Relaxed crystal structures

Y3Sb2S (P-3m1), relaxed in r2SCAN:
{"group": "P-3m1", "cell": {"a": 4.237, "c": 10.367}, "sites": [["Y", "1a", 0, 0, 0], ["Y", "2d", "1/3", "2/3", 0.3523], ["Sb", "2d", "1/3", "2/3", 0.8224], ["S", "1b", 0, 0, 0.5]]}

Sc3Sb2Te (P-3m1), relaxed in r2SCAN:
{"group": "P-3m1", "cell": {"a": 4.159, "c": 10.22}, "sites": [["Sc", "1a", 0, 0, 0], ["Sc", "2d", "1/3", "2/3", 0.3225], ["Sb", "2d", "1/3", "2/3", 0.8346], ["Te", "1b", 0, 0, 0.5]]}
